Relaxed point defects in MgGaRh2 (P4/mmm)

Each is one defect in a periodic cell, named by the atoms that it adds and removes. Nearby atoms may have rearranged, and its site needn't be the most stable one. Unless it was free, the lattice is the bulk crystal's, which may come from another functional.

One Ga vacancy (Ga15Mg16Rh32), relaxed in r2SCAN:
63
Lattice="6.0701 6.0701 -6.1026 6.0701 -6.0701 -6.1026 -6.0701 -6.0701 -6.1026" pbc="T T T"
Rh 4.558 -4.558 -16.678
Ga 3.097 -6.07 -15.257
Ga 6.07 -3.097 -15.257
Ga 3.041 -3.041 -15.257
Rh 4.558 -4.558 -13.835
Mg 0 -9.109 -12.203
Mg 3.039 -6.07 -12.208
Mg 0 -3.031 -12.203
Mg 3.035 -3.035 -12.205
Mg 6.07 -3.039 -12.208
Mg 0 0 -12.171
Mg 3.031 0 -12.203
Mg 9.109 0 -12.203
Rh -1.514 -7.587 -10.579
Rh 1.514 -7.587 -10.579
Rh -1.514 -4.553 -10.579
Rh 1.514 -4.553 -10.579
Rh 4.554 -4.554 -10.58
Rh -1.512 -1.512 -10.575
Rh 1.512 -1.512 -10.575
Rh 4.553 -1.514 -10.579
Rh 7.587 -1.514 -10.579
Rh 1.512 1.512 -10.575
Rh 4.553 1.514 -10.579
Rh 7.587 1.514 -10.579
Ga -3.034 -6.07 -9.154
Ga 0 -6.07 -9.154
Ga 3.034 -6.07 -9.154
Ga -3.029 -3.029 -9.154
Ga 0 -2.973 -9.154
Ga 3.029 -3.029 -9.154
Ga 6.07 -3.034 -9.154
Ga 2.973 0 -9.154
Ga 6.07 0 -9.154
Ga 3.029 3.029 -9.154
Ga 6.07 3.034 -9.154
Rh -1.514 -7.587 -7.729
Rh 1.514 -7.587 -7.729
Rh -1.514 -4.553 -7.729
Rh 1.514 -4.553 -7.729
Rh 4.554 -4.554 -7.727
Rh -1.512 -1.512 -7.733
Rh 1.512 -1.512 -7.733
Rh 4.553 -1.514 -7.729
Rh 7.587 -1.514 -7.729
Rh 1.512 1.512 -7.733
Rh 4.553 1.514 -7.729
Rh 7.587 1.514 -7.729
Mg 0 -6.07 -6.103
Mg -3.035 -3.035 -6.103
Mg 0 -3.031 -6.105
Mg 3.035 -3.035 -6.103
Mg 0 0 -6.137
Mg 3.031 0 -6.105
Mg 6.07 0 -6.103
Mg 3.035 3.035 -6.103
Rh -1.516 -1.516 -4.478
Rh 1.516 -1.516 -4.478
Rh 1.516 1.516 -4.478
Ga 0 0 -3.051
Rh -1.516 -1.516 -1.625
Rh 1.516 -1.516 -1.625
Rh 1.516 1.516 -1.625
